Relaxed structures: amorphous Hf79Lu21 oxynitride with 50% N

A learned potential made each cell by melting and quenching, and DFT then relaxed it at 0 K.

A cell of the glass, with its volume free (Hf32Lu8N30O31), relaxed in r2SCAN+rVV10:
101
Lattice="11.136 0 0 0 11.136 0 0 0 11.136" pbc="T T T"
N 0.548 0.002 0.196
N 5.904 1.027 0.203
Hf 9.899 4.204 0.234
Hf 4.68 8.234 0.312
N 0.516 2.894 0.605
Hf 4.466 5.281 0.59
N 5.98 3.908 0.671
Hf 7.417 10.434 0.698
Hf 7.41 2.539 1.434
Hf 1.511 9.611 1.432
Lu 7.418 5.919 1.631
Hf 4.23 0.602 1.664
O 10.997 5.385 1.66
N 3.699 9.684 1.676
N 8.451 0.743 1.759
Lu 10.639 1.135 1.811
O 8.633 4.098 1.901
O 3.207 4.694 1.987
Hf 1.3 4.086 2.142
N 4.893 6.943 2.106
N 7.069 9.425 2.503
N 0.501 8.415 2.731
O 3.352 2.031 2.796
N 1.121 11.088 2.88
N 8.677 6.771 3.187
N 5.373 0.393 3.335
Hf 10.788 6.67 3.384
Lu 5.049 9.061 3.357
Hf 7.497 0.334 3.566
Hf 3.875 5.841 3.627
N 7.268 2.412 3.727
N 0.56 2.906 3.702
N 1.69 5.772 3.816
O 5.146 4.402 3.973
Hf 8.255 8.578 3.983
Hf 5.083 2.429 4.121
Hf 1.79 1.382 4.172
N 9.353 10.539 4.175
Hf 0.128 9.77 4.268
O 4.182 7.654 4.818
Hf 8.874 3.341 4.96
O 10.259 4.915 5.005
N 10.074 8.003 5.09
O 2.951 2.78 5.226
Hf 1.316 4.392 5.296
O 6.89 7.879 5.378
O 7.062 10.718 5.505
O 1.359 8.87 5.716
N 0.788 0.399 5.793
N 7.615 4.483 5.939
O 3.239 5.294 5.933
Lu 8.528 6.372 5.888
Hf 2.532 7.223 5.935
O 5.481 2.281 6.122
O 3.834 0.296 6.161
Lu 9.027 11.104 6.342
N 9.46 2.176 6.568
O 0.874 6.224 6.572
Hf 5.81 0.262 6.893
Hf 10.739 8.145 7.048
Hf 3.311 2.106 7.137
Hf 6.031 4.051 7.077
Hf 5.556 7.82 7.084
Lu 2.265 10.262 7.137
Hf 0.261 1.716 7.302
N 1.256 3.541 7.303
O 9.734 6.457 7.712
N 3.357 7.67 7.692
O 5.433 5.846 7.832
N 9.435 9.536 7.778
N 5.454 9.705 7.928
O 7.557 0.44 8.074
O 4.245 3.549 8.058
Hf 0.038 5.078 8.113
N 7.268 7.527 8.227
N 2.063 1.012 8.361
Lu 3.323 5.401 8.44
N 0.86 9.108 8.395
O 4.954 1.269 8.558
Hf 7.639 9.464 8.842
Lu 8.624 2.269 8.858
N 6.856 3.718 8.916
O 10.584 0.995 9.062
O 10.061 3.952 9.296
O 1.3 5.973 9.29
Hf 7.205 5.891 9.422
Hf 1.994 7.936 9.577
Hf 10.67 10.042 9.777
Hf 4.704 10.812 9.815
Hf 5.255 2.809 10.099
O 3.325 9.387 10.167
O 3.675 4.092 10.32
Hf 1.402 1.505 10.362
N 8.806 9.754 10.525
O 3.512 6.781 10.559
N 6.033 9.46 10.57
O 3.327 1.133 10.914
O 8.607 5.773 10.88
O 6.048 6.568 10.881
O 8.73 2.575 10.996
O 0.688 8.561 10.965

A cell of the glass, with its volume free (Hf31Lu8N30O29), relaxed in r2SCAN+rVV10:
98
Lattice="10.9333 0 0 0 10.9333 0 0 0 10.9333" pbc="T T T"
Hf 1.009 6.07 0.048
O 8.243 3.596 0.065
Lu 4.61 5.362 0.099
Hf 4.674 8.599 0.105
Hf 10.287 3.589 0.23
Hf 1.491 9.175 0.186
Lu 7.939 6.046 0.322
N 3.157 1.92 0.643
O 6.228 9.828 0.749
Hf 8.319 9.336 0.814
N 10.467 9.625 0.908
Hf 4.568 0.503 1.153
O 9.825 5.669 1.199
O 10.674 1.772 1.323
N 1.069 4.402 1.431
N 6.268 5.041 1.45
O 4.227 6.985 1.483
N 3.277 9.695 1.457
Lu 6.844 2.934 1.646
N 1.255 7.551 1.848
O 7.51 7.605 1.882
Hf 2.064 2.765 2.134
N 5.818 0.985 2.671
Hf 3.077 8.145 2.706
Hf 10.698 8.746 2.843
O 8.754 10.041 2.785
Hf 6.104 6.56 2.889
Hf 10.656 5.445 3.058
Lu 10.282 0.826 3.343
N 3.644 3.309 3.302
O 5.188 8.412 3.438
O 1.056 2.068 3.767
Lu 6.786 10.149 3.759
N 0.744 10.166 3.806
O 6.762 3.35 3.91
N 9.587 3.984 3.987
Hf 5.117 2.088 4.263
N 10.339 7.182 4.256
O 1.284 5.26 4.405
O 4.574 6.049 4.403
N 7.131 6.364 4.658
Hf 3.26 4.582 4.832
N 2.719 8.282 4.756
Hf 0.136 3.24 5.2
N 3.92 0.584 5.33
Hf 8.09 2.851 5.321
Hf 8.614 7.559 5.342
O 8.558 9.51 5.273
Hf 2.033 10.146 5.375
N 6.821 1.049 5.523
Hf 4.659 7.879 5.501
N 9.806 1.561 5.602
O 6.042 9.271 5.617
Hf 1.218 7.055 5.717
O 2.004 3.447 6.024
N 4.69 3.538 5.951
Hf 6.131 5.156 6.055
O 0.872 8.897 6.608
Hf 5.452 10.881 6.628
Lu 8.552 0.073 6.77
Hf 3.308 2.102 6.774
N 2.746 6.088 6.802
N 7.665 4.073 6.963
O 1.904 0.448 7.053
N 10.675 3.761 7.185
N 5.547 6.791 7.159
O 3.85 9.069 7.185
N 8.701 7.267 7.35
O 0.165 6.41 7.352
Lu 0.288 1.62 7.932
Hf 9.43 5.241 7.912
Hf 1.499 4.683 8.02
N 4.475 1.048 8.182
O 6.74 9.733 8.182
Lu 10.467 8.49 8.288
O 9.975 10.659 8.331
O 7.448 1.568 8.373
Hf 3.776 7.053 8.39
Hf 7.01 7.666 8.503
N 2.307 2.854 8.553
Hf 3.006 10.323 8.697
Hf 7.044 3.385 9.178
O 7.772 5.391 9.191
O 5.127 4.044 9.304
N 10.831 4.962 9.644
O 10.299 2.251 9.701
Hf 3.941 2.39 9.729
O 2.665 5.691 9.725
N 3.029 8.485 9.734
Hf 6.625 0.296 9.752
N 1.328 10.764 9.809
N 5.441 7.047 9.885
O 0.452 7.743 10.024
O 8.283 8.006 10.142
O 4.548 10.518 10.136
Hf 10.351 0.431 10.631
N 8.357 0.13 10.729
N 5.895 1.963 10.757

A cell of the glass, with its volume free (Hf31Lu8N30O29), relaxed in r2SCAN+rVV10:
98
Lattice="10.9001 0 0 0 10.9001 0 0 0 10.9001" pbc="T T T"
O 8.247 4.187 0.076
O 8.322 8.614 0.089
Hf 2.974 7.597 0.558
O 3.582 5.605 0.716
N 5.607 3.247 0.837
O 8.227 1.36 0.946
Hf 9.669 3.015 0.941
N 5.044 0.38 1.16
N 0.271 1.598 1.356
Hf 6.8 4.786 1.503
N 2.685 9.544 1.491
Hf 3.917 2.173 1.567
O 1.39 6.654 1.639
O 8.528 6.521 1.848
O 6.349 9.006 1.811
O 9.761 10.041 1.937
Hf 1.022 10.614 2.012
Hf 6.743 1.594 2.231
Hf 8.233 8.499 2.295
Hf 4.558 9.614 2.549
O 2.78 3.696 2.602
N 10.364 3.999 2.602
Lu 10.498 6.177 2.716
N 7.572 3.403 2.936
Hf 2.912 5.778 2.897
N 3.97 7.569 2.883
N 2.484 1.08 3.004
Hf 0.961 2.682 2.988
O 5.988 5.639 3.068
N 7.484 0.298 3.712
N 5.105 2.219 3.689
N 9.716 8.182 3.895
O 7.069 7.924 4.037
N 0.735 10.063 4.036
N 10.387 1.677 4.227
Hf 9.541 10.678 4.207
O 1.311 6.372 4.29
Hf 9.068 3.303 4.402
Hf 6.052 4.141 4.443
Hf 5.251 7.052 4.46
N 4.02 5.189 4.629
O 9.511 5.362 4.634
N 4.605 10.123 4.673
Hf 3.407 2.993 4.787
Hf 2.588 10.774 4.765
Hf 6.073 0.879 5.038
Hf 0.81 8.218 5.035
N 1.429 3.652 5.08
Hf 8.505 7.112 5.231
O 7.249 2.764 5.566
N 6.811 5.638 5.824
Hf 0.215 5.117 5.926
Hf 0.56 2.028 6.044
N 2.669 1.4 6.053
O 9.217 0.009 6.175
N 2.225 9.277 6.309
N 4.711 3.354 6.371
N 9.972 3.418 6.388
N 10.614 7.169 6.391
N 4.709 7.547 6.449
O 6.125 0.016 6.855
N 8.113 8.298 6.855
Hf 4.378 9.495 6.901
Lu 3.774 5.475 6.979
Hf 6.489 3.902 7.35
Hf 6.447 7.101 7.613
Hf 7.931 10.178 7.553
O 0.382 5.038 7.952
Lu 3.496 2.248 8.1
Hf 9.783 7.614 8.142
Lu 1.205 10.394 8.143
N 0.824 1.809 8.158
N 5.485 5.442 8.329
O 8.078 3.198 8.353
Hf 10.103 3.294 8.493
O 8.23 6.313 8.467
O 6.046 8.909 8.452
O 3.459 10.659 8.518
O 9.93 9.622 8.563
N 2.968 4.403 8.853
O 5.469 2.857 8.965
O 7.577 0.063 9.464
Hf 1.315 5.44 9.689
O 2.215 7.27 9.691
O 9.657 1.792 9.891
O 10.473 6.776 9.856
Lu 7.236 2.186 10.01
Hf 4.706 4.624 10.087
Hf 1.084 1.894 10.325
N 0.183 3.86 10.443
N 1.124 10.647 10.383
N 3.098 1.874 10.614
Lu 8.472 6.378 10.557
O 4.361 8.814 10.6
Lu 6.353 9.484 10.574
Hf 3.307 10.63 10.63
Lu 9.558 10.595 10.651
O 6.257 5.98 10.854
